Relaxed structures from a DFT study of Ga on Cu's site at the 1/2⟨110⟩ edge dislocation in Cu (Fm-3m)

They can include metastable forms and reference structures, such as a clean host or a free molecule. Learned potentials proposed many of the starting structures, and made any amorphous part.

The defect in the dipole's cell (Cu743Ga), relaxed in PBEsol with the first 500 atoms held:
744
Lattice="39.2928 0 0 0.0652 24.6673 2.1821 0 0 8.7284" pbc="T T T"
Cu 5.089 1.185 0.643
Cu 7.713 1.241 0.63
Cu 12.999 1.242 0.629
Cu 15.63 1.194 0.639
Cu 10.354 1.254 0.627
Cu 18.799 7.198 0.646
Cu 26.096 0.787 0.714
Cu 28.706 0.751 0.716
Cu 31.32 0.75 0.717
Cu 33.928 0.782 0.716
Cu 23.487 0.863 0.704
Cu 36.534 0.855 0.705
Cu 20.872 0.974 0.684
Cu 39.145 0.963 0.687
Cu 2.47 1.083 0.664
Cu 18.251 1.096 0.66
Cu 4.413 7.314 0.707
Cu 16.393 7.328 0.745
Cu 6.801 7.376 0.841
Cu 14.007 7.36 0.882
Cu 9.194 7.347 0.952
Cu 11.606 7.337 0.968
Cu 11.69 3.262 1.247
Cu 1.09 3.043 1.344
Cu 19.637 3.057 1.338
Cu 3.714 3.163 1.313
Cu 6.355 3.248 1.277
Cu 14.358 3.248 1.267
Cu 17.007 3.177 1.303
Cu 9.016 3.266 1.251
Cu 35.009 8.998 1.342
Cu 27.433 2.8 1.384
Cu 30.016 2.782 1.385
Cu 32.599 2.797 1.386
Cu 35.184 2.846 1.381
Cu 22.25 2.94 1.364
Cu 24.846 2.852 1.379
Cu 37.776 2.931 1.367
Cu 37.483 9.075 1.36
Cu 0.648 9.191 1.385
Cu 3.089 9.328 1.43
Cu 37.361 15.303 1.44
Cu 5.526 9.432 1.498
Cu 15.269 9.433 1.52
Cu 0.508 15.44 1.487
Cu 2.964 15.559 1.514
Cu 5.437 15.64 1.531
Cu 7.921 15.679 1.546
Cu 12.893 15.679 1.548
Cu 10.399 9.442 1.607
Cu 12.832 9.444 1.587
Cu 7.966 9.455 1.571
Cu 10.407 15.689 1.554
Cu 10.356 5.27 1.825
Cu 13.034 5.269 1.841
Cu 4.961 5.233 1.935
Cu 15.742 5.24 1.909
Cu 7.671 5.276 1.856
Cu 21.044 5.02 2.031
Cu 38.989 5.01 2.039
Cu 2.3 5.124 2.001
Cu 18.425 5.138 1.986
Cu 28.745 4.833 2.072
Cu 31.298 4.831 2.073
Cu 23.625 4.925 2.056
Cu 26.189 4.862 2.068
Cu 33.853 4.858 2.071
Cu 36.414 4.918 2.061
Cu 36.209 11.102 2.103
Cu 38.665 11.208 2.132
Cu 1.818 11.341 2.164
Cu 4.266 11.46 2.203
Cu 6.72 11.522 2.248
Cu 36.041 17.319 2.158
Cu 38.456 17.451 2.243
Cu 32.718 23.4 2.246
Cu 35.344 23.451 2.234
Cu 37.963 23.549 2.213
Cu 1.288 23.669 2.191
Cu 19.561 23.681 2.189
Cu 3.9 23.779 2.171
Cu 16.947 23.789 2.17
Cu 6.506 23.856 2.16
Cu 9.114 23.892 2.158
Cu 11.727 23.894 2.159
Cu 14.338 23.862 2.16
Cu 9.175 11.532 2.286
Cu 11.625 11.528 2.291
Cu 14.078 11.518 2.26
Cu 1.626 17.575 2.27
Cu 4.123 17.67 2.273
Cu 6.636 17.729 2.274
Cu 14.188 17.732 2.275
Cu 9.154 17.755 2.276
Cu 11.671 17.755 2.277
Cu 3.779 1.138 2.835
Cu 6.399 1.22 2.817
Cu 14.316 1.224 2.814
Cu 16.941 1.15 2.831
Cu 9.031 1.251 2.81
Cu 11.678 1.251 2.809
Cu 32.547 6.896 2.782
Cu 35.064 6.934 2.784
Cu 37.572 7.008 2.784
Cu 0.765 7.115 2.794
Cu 3.209 7.248 2.841
Cu 30.013 0.746 2.898
Cu 24.791 0.82 2.893
Cu 27.4 0.765 2.898
Cu 32.625 0.761 2.899
Cu 35.231 0.814 2.894
Cu 22.18 0.915 2.877
Cu 37.838 0.906 2.879
Cu 1.16 1.023 2.858
Cu 19.562 1.036 2.854
Cu 17.591 7.269 2.869
Cu 37.408 13.226 2.871
Cu 0.561 13.357 2.907
Cu 3.01 13.484 2.937
Cu 5.608 7.36 2.953
Cu 15.2 7.36 2.996
Cu 5.47 13.57 2.965
Cu 7.936 13.607 2.993
Cu 10.403 13.612 3.007
Cu 12.869 13.604 2.997
Cu 0.148 19.567 3.039
Cu 2.738 19.674 3.008
Cu 5.306 19.753 2.991
Cu 7.864 19.8 2.985
Cu 10.417 19.815 2.985
Cu 12.971 19.803 2.987
Cu 15.529 19.76 2.993
Cu 12.81 7.347 3.118
Cu 7.995 7.365 3.088
Cu 36.807 19.45 3.092
Cu 10.399 7.336 3.155
Cu 7.683 3.263 3.444
Cu 10.353 3.264 3.428
Cu 13.026 3.259 3.437
Cu 20.946 2.996 3.534
Cu 39.077 2.984 3.539
Cu 2.4 3.104 3.512
Cu 18.324 3.12 3.504
Cu 5.032 3.214 3.477
Cu 15.685 3.222 3.467
Cu 33.767 8.975 3.517
Cu 36.248 9.031 3.533
Cu 26.14 2.821 3.565
Cu 28.725 2.787 3.567
Cu 31.308 2.786 3.568
Cu 33.891 2.817 3.567
Cu 23.549 2.892 3.555
Cu 36.479 2.884 3.558
Cu 38.715 9.129 3.553
Cu 1.87 9.259 3.587
Cu 4.307 9.389 3.643
Cu 36.143 15.245 3.589
Cu 38.58 15.371 3.648
Cu 14.05 9.445 3.74
Cu 16.489 9.4 3.664
Cu 6.747 9.452 3.719
Cu 1.733 15.503 3.684
Cu 4.199 15.605 3.705
Cu 6.678 15.664 3.721
Cu 9.164 15.687 3.733
Cu 11.65 15.686 3.735
Cu 14.135 15.665 3.723
Cu 38.032 21.527 3.731
Cu 1.356 21.648 3.703
Cu 3.956 21.751 3.683
Cu 6.545 21.821 3.673
Cu 14.296 21.827 3.674
Cu 16.885 21.76 3.683
Cu 9.128 21.856 3.671
Cu 11.711 21.858 3.672
Cu 9.183 9.448 3.778
Cu 11.615 9.441 3.786
Cu 35.399 21.422 3.766
Cu 9.018 5.274 4.016
Cu 11.693 5.269 4.009
Cu 17.093 5.196 4.133
Cu 6.315 5.265 4.074
Cu 14.385 5.262 4.051
Cu 24.909 4.889 4.246
Cu 35.132 4.884 4.25
Cu 22.338 4.968 4.228
Cu 37.699 4.961 4.234
Cu 0.993 5.065 4.204
Cu 19.741 5.077 4.194
Cu 3.622 5.183 4.154
Cu 27.468 4.844 4.253
Cu 30.021 4.828 4.255
Cu 32.575 4.841 4.255
Cu 34.978 11.068 4.271
Cu 37.438 11.149 4.3
Cu 0.595 11.273 4.329
Cu 5.203 23.822 4.347
Cu 15.642 23.831 4.346
Cu 7.809 23.879 4.34
Cu 10.42 23.897 4.341
Cu 13.033 23.882 4.341
Cu 3.041 11.406 4.365
Cu 5.492 11.499 4.407
Cu 15.305 11.501 4.418
Cu 37.243 17.382 4.391
Cu 0.389 17.517 4.444
Cu 31.399 23.391 4.43
Cu 34.033 23.419 4.424
Cu 36.653 23.495 4.406
Cu 39.272 23.609 4.384
Cu 2.595 23.727 4.363
Cu 18.253 23.739 4.361
Cu 7.948 11.531 4.452
Cu 10.4 11.53 4.475
Cu 12.851 11.526 4.461
Cu 2.872 17.626 4.455
Cu 5.379 17.704 4.455
Cu 7.895 17.745 4.457
Cu 12.93 17.747 4.459
Cu 10.413 17.758 4.459
Cu 20.872 0.974 5.048
Cu 2.47 1.083 5.029
Cu 18.251 1.096 5.024
Cu 5.089 1.185 5.007
Cu 7.713 1.241 4.994
Cu 12.999 1.242 4.993
Cu 15.63 1.194 5.003
Cu 10.354 1.254 4.991
Cu 31.288 6.888 4.963
Cu 33.806 6.911 4.966
Cu 36.32 6.966 4.966
Cu 38.819 7.058 4.969
Cu 1.993 7.179 4.992
Cu 18.799 7.198 5.011
Cu 36.183 13.174 5.033
Cu 26.096 0.787 5.079
Cu 28.706 0.751 5.08
Cu 31.32 0.75 5.081
Cu 33.928 0.782 5.08
Cu 23.487 0.863 5.068
Cu 36.534 0.855 5.07
Cu 39.145 0.963 5.051
Cu 4.413 7.314 5.071
Cu 16.393 7.328 5.109
Cu 38.631 13.289 5.072
Cu 1.784 13.423 5.105
Cu 4.239 13.533 5.133
Cu 6.801 7.376 5.206
Cu 14.007 7.36 5.246
Cu 6.703 13.594 5.162
Cu 9.17 13.612 5.185
Cu 11.636 13.61 5.187
Cu 14.101 13.593 5.167
Cu 38.132 19.508 5.243
Cu 1.447 19.623 5.204
Cu 4.023 19.717 5.18
Cu 6.586 19.781 5.169
Cu 9.141 19.811 5.166
Cu 11.694 19.812 5.167
Cu 14.249 19.785 5.171
Cu 9.194 7.347 5.316
Cu 11.606 7.337 5.332
Cu 35.464 19.403 5.313
Cu 6.355 3.248 5.641
Cu 14.358 3.248 5.632
Cu 9.016 3.266 5.615
Cu 11.69 3.262 5.612
Cu 27.433 2.8 5.749
Cu 35.184 2.846 5.746
Cu 22.25 2.94 5.728
Cu 24.846 2.852 5.743
Cu 37.776 2.931 5.731
Cu 1.09 3.043 5.708
Cu 19.637 3.057 5.702
Cu 3.714 3.163 5.677
Cu 17.007 3.177 5.668
Cu 35.009 8.998 5.707
Cu 37.483 9.075 5.724
Cu 30.016 2.782 5.75
Cu 32.599 2.797 5.75
Cu 0.648 9.191 5.75
Cu 3.089 9.328 5.794
Cu 37.361 15.303 5.804
Cu 5.526 9.432 5.862
Cu 15.269 9.433 5.884
Cu 7.966 9.455 5.936
Cu 0.508 15.44 5.851
Cu 2.964 15.559 5.878
Cu 5.437 15.64 5.896
Cu 7.921 15.679 5.91
Cu 10.407 15.689 5.918
Cu 12.893 15.679 5.912
Cu 36.717 21.469 5.93
Cu 39.343 21.589 5.898
Cu 2.658 21.703 5.874
Cu 5.251 21.791 5.859
Cu 7.837 21.843 5.854
Cu 13.003 21.847 5.855
Cu 15.589 21.798 5.86
Cu 10.42 21.861 5.854
Cu 10.399 9.442 5.971
Cu 12.832 9.444 5.951
Cu 34.075 21.391 5.966
Cu 7.671 5.276 6.22
Cu 10.356 5.27 6.189
Cu 13.034 5.268 6.205
Cu 18.425 5.138 6.35
Cu 4.961 5.233 6.299
Cu 15.742 5.24 6.273
Cu 28.745 4.833 6.436
Cu 31.298 4.831 6.437
Cu 23.625 4.925 6.421
Cu 26.189 4.862 6.432
Cu 33.853 4.858 6.435
Cu 36.414 4.918 6.425
Cu 21.044 5.02 6.395
Cu 38.989 5.01 6.403
Cu 2.3 5.124 6.365
Cu 36.209 11.102 6.468
Cu 38.665 11.208 6.496
Cu 1.818 11.341 6.528
Cu 36.041 17.319 6.522
Cu 3.9 23.779 6.536
Cu 16.947 23.789 6.534
Cu 6.506 23.856 6.524
Cu 9.114 23.892 6.523
Cu 11.727 23.894 6.523
Cu 14.338 23.862 6.525
Cu 4.266 11.46 6.567
Cu 6.72 11.522 6.612
Cu 9.175 11.532 6.65
Cu 14.078 11.518 6.624
Cu 38.456 17.451 6.607
Cu 1.626 17.575 6.634
Cu 4.123 17.67 6.637
Cu 6.636 17.729 6.638
Cu 14.188 17.732 6.639
Cu 9.154 17.755 6.641
Cu 11.671 17.755 6.642
Cu 32.718 23.4 6.61
Cu 35.344 23.451 6.598
Cu 37.963 23.549 6.577
Cu 1.288 23.669 6.555
Cu 19.561 23.681 6.553
Cu 11.625 11.528 6.655
Cu 32.547 6.896 7.146
Cu 35.064 6.934 7.148
Cu 37.572 7.008 7.148
Cu 22.18 0.915 7.241
Cu 37.838 0.906 7.243
Cu 1.16 1.023 7.222
Cu 19.562 1.036 7.218
Cu 3.779 1.138 7.199
Cu 6.399 1.22 7.181
Cu 14.316 1.224 7.178
Cu 16.941 1.15 7.195
Cu 9.031 1.251 7.173
Cu 11.678 1.251 7.173
Cu 0.765 7.115 7.157
Cu 3.209 7.248 7.204
Cu 17.591 7.269 7.233
Cu 37.408 13.226 7.235
Cu 30.013 0.746 7.262
Cu 24.791 0.82 7.256
Cu 27.4 0.765 7.262
Cu 32.625 0.761 7.263
Cu 35.231 0.814 7.258
Cu 5.608 7.36 7.316
Cu 0.561 13.357 7.271
Cu 3.01 13.484 7.302
Cu 5.47 13.57 7.33
Cu 7.864 19.8 7.349
Cu 10.417 19.815 7.349
Cu 15.2 7.36 7.36
Cu 7.936 13.607 7.357
Cu 10.403 13.612 7.371
Cu 12.869 13.604 7.362
Cu 0.148 19.567 7.403
Cu 2.738 19.674 7.372
Cu 5.306 19.753 7.355
Cu 12.971 19.803 7.351
Cu 15.529 19.76 7.357
Cu 10.399 7.336 7.519
Cu 12.809 7.347 7.482
Cu 7.995 7.365 7.452
Cu 36.807 19.45 7.456
Cu 5.032 3.214 7.841
Cu 15.685 3.222 7.83
Cu 7.683 3.263 7.808
Cu 10.353 3.264 7.792
Cu 13.026 3.259 7.801
Cu 26.14 2.821 7.929
Cu 28.725 2.787 7.931
Cu 31.308 2.786 7.932
Cu 33.891 2.817 7.931
Cu 23.549 2.892 7.919
Cu 36.479 2.884 7.921
Cu 20.946 2.996 7.898
Cu 39.077 2.984 7.902
Cu 2.4 3.104 7.875
Cu 18.324 3.12 7.868
Cu 33.767 8.975 7.881
Cu 36.248 9.031 7.896
Cu 38.715 9.129 7.917
Cu 1.87 9.259 7.951
Cu 4.307 9.389 8.007
Cu 16.489 9.4 8.028
Cu 36.143 15.245 7.954
Cu 38.58 15.371 8.013
Cu 1.733 15.503 8.049
Cu 3.956 21.751 8.048
Cu 6.545 21.821 8.037
Cu 14.296 21.827 8.038
Cu 16.885 21.76 8.048
Cu 9.128 21.856 8.036
Cu 11.711 21.858 8.036
Cu 9.183 9.448 8.142
Cu 14.05 9.445 8.104
Cu 6.747 9.452 8.083
Cu 4.199 15.605 8.07
Cu 6.678 15.664 8.086
Cu 9.164 15.687 8.098
Cu 11.65 15.686 8.099
Cu 14.135 15.665 8.088
Cu 35.399 21.422 8.13
Cu 38.032 21.527 8.095
Cu 1.356 21.648 8.067
Cu 11.615 9.441 8.15
Cu 6.315 5.265 8.438
Cu 9.018 5.274 8.38
Cu 11.693 5.269 8.373
Cu 14.385 5.262 8.414
Cu 3.622 5.183 8.518
Cu 17.093 5.196 8.497
Cu 27.468 4.844 8.616
Cu 30.021 4.828 8.618
Cu 32.575 4.841 8.619
Cu 24.909 4.889 8.609
Cu 35.132 4.884 8.613
Cu 22.338 4.968 8.592
Cu 37.699 4.961 8.597
Cu 0.993 5.065 8.568
Cu 19.741 5.077 8.558
Cu 34.978 11.068 8.635
Cu 37.438 11.149 8.663
Cu 0.595 11.273 8.693
Cu 3.041 11.406 8.729
Cu 39.272 23.609 8.749
Cu 2.595 23.727 8.727
Cu 18.253 23.739 8.725
Cu 5.203 23.822 8.711
Cu 15.642 23.831 8.711
Cu 7.809 23.879 8.705
Cu 10.42 23.897 8.706
Cu 13.033 23.882 8.706
Cu 5.492 11.499 8.771
Cu 7.948 11.531 8.816
Cu 10.4 11.53 8.839
Cu 12.851 11.526 8.825
Cu 15.305 11.501 8.782
Cu 37.243 17.382 8.756
Cu 0.389 17.517 8.809
Cu 2.872 17.626 8.82
Cu 5.379 17.704 8.82
Cu 7.895 17.745 8.822
Cu 12.93 17.747 8.823
Cu 10.413 17.758 8.824
Cu 31.399 23.391 8.795
Cu 34.033 23.419 8.789
Cu 36.653 23.495 8.771
Cu 31.288 6.888 9.327
Cu 33.806 6.911 9.329
Cu 36.32 6.966 9.33
Cu 38.819 7.058 9.332
Cu 1.993 7.179 9.356
Cu 36.183 13.174 9.398
Cu 38.631 13.289 9.437
Cu 1.784 13.423 9.47
Cu 4.239 13.533 9.498
Cu 6.703 13.594 9.527
Cu 9.17 13.612 9.549
Cu 14.101 13.593 9.532
Cu 4.023 19.717 9.545
Cu 6.586 19.781 9.534
Cu 9.141 19.811 9.531
Cu 11.694 19.812 9.532
Cu 14.249 19.785 9.536
Cu 11.636 13.61 9.552
Cu 38.132 19.508 9.608
Cu 1.447 19.623 9.568
Cu 35.464 19.403 9.677
Cu 2.658 21.703 10.239
Cu 5.251 21.791 10.224
Cu 7.837 21.843 10.218
Cu 13.003 21.847 10.22
Cu 15.589 21.798 10.224
Cu 10.42 21.861 10.219
Cu 34.075 21.391 10.331
Cu 36.717 21.469 10.295
Cu 39.343 21.589 10.263
Cu 25.071 8.998 1.346
Cu 27.553 8.963 1.328
Cu 30.038 8.954 1.321
Cu 32.524 8.962 1.328
Cu 22.599 9.081 1.366
Cu 20.146 9.206 1.396
Cu 17.708 9.345 1.448
Ga 25.18 15.219 1.36
Cu 34.925 15.206 1.37
Cu 22.723 15.311 1.433
Cu 20.293 15.45 1.48
Cu 15.374 15.644 1.532
Cu 17.843 15.568 1.51
Cu 28.85 17.309 1.91
Cu 31.261 17.301 1.917
Cu 26.452 17.305 2
Cu 33.655 17.269 2.021
Cu 26.346 11.046 2.076
Cu 28.812 11.033 2.051
Cu 31.277 11.032 2.052
Cu 33.744 11.046 2.075
Cu 23.882 11.103 2.107
Cu 21.428 11.218 2.135
Cu 24.048 17.348 2.141
Cu 18.982 11.357 2.17
Cu 16.533 11.468 2.212
Cu 21.641 17.46 2.234
Cu 27.434 23.407 2.246
Cu 30.077 23.391 2.249
Cu 24.803 23.46 2.235
Cu 22.181 23.56 2.213
Cu 19.188 17.586 2.267
Cu 16.697 17.678 2.273
Cu 24.998 6.937 2.784
Cu 27.512 6.898 2.781
Cu 30.029 6.886 2.78
Cu 22.495 7.015 2.788
Cu 20.02 7.13 2.804
Cu 25.142 13.128 2.839
Cu 27.604 13.113 2.785
Cu 30.051 13.115 2.762
Cu 32.502 13.112 2.782
Cu 34.956 13.139 2.828
Cu 22.684 13.23 2.874
Cu 20.241 13.37 2.904
Cu 17.792 13.494 2.937
Cu 15.333 13.572 2.969
Cu 20.693 19.579 3.045
Cu 18.099 19.686 3.01
Cu 23.336 19.468 3.105
Cu 26.041 19.394 3.183
Cu 28.737 19.377 3.227
Cu 31.41 19.371 3.225
Cu 34.109 19.376 3.173
Cu 23.833 9.036 3.538
Cu 26.31 8.979 3.519
Cu 28.794 8.958 3.505
Cu 31.281 8.956 3.505
Cu 26.408 15.2 3.519
Cu 28.842 15.205 3.455
Cu 31.271 15.199 3.458
Cu 33.705 15.19 3.513
Cu 21.371 9.141 3.562
Cu 18.926 9.277 3.601
Cu 23.949 15.254 3.595
Cu 21.515 15.381 3.641
Cu 19.072 15.514 3.68
Cu 16.611 15.612 3.704
Cu 22.107 21.539 3.734
Cu 19.487 21.66 3.704
Cu 24.747 21.435 3.77
Cu 27.405 21.39 3.8
Cu 30.076 21.382 3.811
Cu 32.746 21.38 3.799
Cu 27.646 17.298 4.127
Cu 30.056 17.311 4.083
Cu 32.461 17.283 4.141
Cu 27.578 11.039 4.245
Cu 30.044 11.032 4.23
Cu 32.511 11.036 4.243
Cu 25.113 11.069 4.278
Cu 22.655 11.157 4.305
Cu 20.205 11.287 4.333
Cu 25.252 17.298 4.251
Cu 34.847 17.278 4.274
Cu 17.758 11.419 4.372
Cu 22.853 17.391 4.374
Cu 20.421 17.528 4.439
Cu 26.117 23.427 4.424
Cu 28.753 23.396 4.43
Cu 23.492 23.505 4.407
Cu 20.87 23.62 4.383
Cu 17.946 17.637 4.454
Cu 15.443 17.71 4.456
Cu 28.826 13.117 4.95
Cu 31.276 13.112 4.949
Cu 26.254 6.915 4.965
Cu 28.771 6.889 4.962
Cu 23.744 6.972 4.967
Cu 21.252 7.068 4.974
Cu 26.372 13.126 4.989
Cu 33.729 13.119 4.986
Cu 23.914 13.181 5.035
Cu 21.464 13.299 5.071
Cu 19.018 13.435 5.102
Cu 16.564 13.54 5.135
Cu 19.391 19.636 5.207
Cu 16.812 19.728 5.182
Cu 24.686 19.417 5.325
Cu 22.007 19.518 5.252
Cu 27.397 19.379 5.392
Cu 30.073 19.376 5.413
Cu 32.754 19.368 5.388
Cu 30.055 15.204 5.631
Cu 25.071 9.002 5.711
Cu 27.553 8.965 5.693
Cu 30.038 8.954 5.685
Cu 32.525 8.962 5.692
Cu 22.599 9.083 5.731
Cu 25.179 15.216 5.724
Cu 27.624 15.201 5.656
Cu 32.486 15.19 5.662
Cu 34.924 15.206 5.734
Cu 20.146 9.206 5.76
Cu 17.707 9.345 5.811
Cu 22.734 15.31 5.795
Cu 20.297 15.449 5.844
Cu 15.374 15.644 5.896
Cu 17.844 15.568 5.875
Cu 23.425 21.478 5.933
Cu 20.795 21.599 5.9
Cu 18.184 21.714 5.875
Cu 26.074 21.403 5.967
Cu 28.74 21.385 5.99
Cu 31.412 21.379 5.99
Cu 28.847 17.308 6.273
Cu 31.259 17.3 6.282
Cu 28.813 11.033 6.415
Cu 31.279 11.03 6.416
Cu 33.745 11.046 6.439
Cu 26.347 11.051 6.441
Cu 26.446 17.286 6.36
Cu 33.654 17.269 6.385
Cu 23.881 11.108 6.472
Cu 21.426 11.218 6.499
Cu 18.98 11.355 6.533
Cu 24.055 17.326 6.493
Cu 16.532 11.468 6.576
Cu 21.646 17.457 6.595
Cu 19.19 17.586 6.631
Cu 16.698 17.678 6.637
Cu 27.432 23.406 6.61
Cu 30.077 23.391 6.613
Cu 24.803 23.458 6.598
Cu 22.181 23.559 6.577
Cu 24.998 6.938 7.148
Cu 27.512 6.898 7.145
Cu 30.03 6.885 7.144
Cu 27.603 13.116 7.145
Cu 30.054 13.113 7.125
Cu 32.502 13.112 7.146
Cu 22.495 7.015 7.151
Cu 20.019 7.129 7.169
Cu 25.143 13.14 7.188
Cu 34.957 13.139 7.192
Cu 22.685 13.232 7.233
Cu 20.239 13.367 7.268
Cu 17.791 13.493 7.301
Cu 15.333 13.572 7.333
Cu 20.695 19.577 7.408
Cu 18.099 19.685 7.375
Cu 26.051 19.394 7.542
Cu 34.109 19.375 7.537
Cu 23.342 19.458 7.466
Cu 28.741 19.38 7.59
Cu 31.411 19.371 7.589
Cu 28.842 15.203 7.817
Cu 31.271 15.197 7.821
Cu 23.833 9.036 7.902
Cu 26.311 8.978 7.883
Cu 28.796 8.956 7.868
Cu 31.282 8.955 7.869
Cu 21.369 9.139 7.925
Cu 26.409 15.203 7.853
Cu 33.705 15.19 7.877
Cu 23.951 15.253 7.929
Cu 18.925 9.277 7.965
Cu 21.515 15.377 8.004
Cu 19.072 15.513 8.042
Cu 16.611 15.612 8.068
Cu 24.748 21.433 8.133
Cu 22.11 21.535 8.097
Cu 19.488 21.659 8.068
Cu 27.406 21.392 8.164
Cu 30.077 21.382 8.176
Cu 32.747 21.38 8.163
Cu 30.054 17.309 8.447
Cu 27.646 17.303 8.486
Cu 32.461 17.283 8.505
Cu 27.582 11.034 8.607
Cu 30.046 11.03 8.594
Cu 32.512 11.035 8.607
Cu 25.113 11.068 8.638
Cu 25.251 17.313 8.599
Cu 34.847 17.278 8.638
Cu 22.651 11.153 8.666
Cu 20.202 11.286 8.698
Cu 17.757 11.418 8.736
Cu 22.853 17.391 8.735
Cu 20.871 23.619 8.747
Cu 20.424 17.524 8.801
Cu 17.947 17.636 8.817
Cu 15.444 17.709 8.82
Cu 26.116 23.428 8.788
Cu 28.753 23.396 8.794
Cu 23.492 23.504 8.77
Cu 26.255 6.913 9.328
Cu 28.771 6.889 9.326
Cu 23.744 6.971 9.331
Cu 21.252 7.068 9.339
Cu 26.38 13.108 9.344
Cu 28.83 13.114 9.311
Cu 31.277 13.112 9.314
Cu 33.729 13.119 9.35
Cu 23.907 13.166 9.393
Cu 21.46 13.297 9.433
Cu 19.016 13.435 9.467
Cu 16.563 13.54 9.499
Cu 16.812 19.727 9.546
Cu 22.011 19.518 9.616
Cu 19.393 19.634 9.571
Cu 24.69 19.423 9.689
Cu 27.397 19.384 9.755
Cu 30.074 19.376 9.778
Cu 32.755 19.368 9.752
Cu 27.635 15.201 10.018
Cu 30.059 15.203 9.995
Cu 32.488 15.19 10.026
Cu 18.185 21.714 10.238
Cu 26.075 21.407 10.333
Cu 23.426 21.481 10.297
Cu 20.796 21.599 10.263
Cu 28.74 21.385 10.355
Cu 31.413 21.379 10.355
